Relaxed point defects in ZnGa8Ni9 (P-31m)

Each is one defect in a periodic cell, named by the atoms that it adds and removes. Nearby atoms may have rearranged, and its site needn't be the most stable one. Unless it was free, the lattice is the bulk crystal's, which may come from another functional.

One interstitial H atom (Ga24HNi27Zn3), relaxed in r2SCAN with the lattice free:
55
Lattice="-3.5499 6.1485 5.0228 3.4859 6.0377 -4.9323 -0.064 -0.1108 -14.978" pbc="T T T"
Ga 1.117 5.979 -16.56
Ni 2.239 3.898 -15.809
Ga -0.076 3.959 -14.937
Zn 3.429 5.977 -14.912
Ni 1.142 1.98 -14.069
Ni 1.02 6.008 -14.068
Ni 1.066 9.942 -13.963
Ga -1.229 1.926 -13.32
Ga 2.293 4.005 -13.303
Ni -0.046 -0.071 -12.47
Ni -0.083 3.995 -12.434
Ni -0.099 8.047 -12.417
Ga 1.095 1.927 -11.591
Ga 1.16 6.009 -11.579
Ni -1.158 6.09 -10.871
Ni -1.275 2.029 -10.818
Ni 2.226 8.097 -10.766
Ga -0.022 3.977 -9.951
H -2.005 5.122 -9.951
Ga -0.091 8.078 -9.909
Ni 1.039 6.037 -9.083
Ga -1.191 1.938 -8.323
Ga 2.312 4.034 -8.311
Ga -1.256 6.086 -8.229
Ni -0.026 -0.046 -7.485
Ni -0.068 4.021 -7.468
Ni 3.472 6.022 -7.432
Ni -0.061 8.113 -7.409
Ga 1.111 1.958 -6.599
Ga -2.43 4.081 -6.589
Ga 1.151 6.048 -6.582
Ni 2.29 3.968 -5.832
Ni -1.188 6.073 -5.754
Ni 2.239 8.15 -5.789
Ni -1.248 10.081 -5.789
Zn -0.029 -0.011 -4.99
Ga -0.033 4.032 -4.965
Zn 3.408 6.096 -4.928
Ga -0.066 8.102 -4.928
Ni 1.177 2.059 -4.093
Ni -2.366 4.014 -4.118
Ni 1.044 6.081 -4.067
Ni -2.371 8.136 -4.067
Ga -1.186 1.989 -3.342
Ga 2.33 4.085 -3.317
Ga -1.267 6.07 -3.286
Ni -0.018 4.049 -2.462
Ni -0.074 8.091 -2.447
Ga 1.125 1.998 -1.607
Ga -2.393 4.12 -1.638
Ga 1.084 10.14 -1.627
Ni -1.162 6.1 -0.806
Ga -0.059 8.135 0.053
Ni -2.356 4.049 0.83
Ga -1.252 6.121 1.665
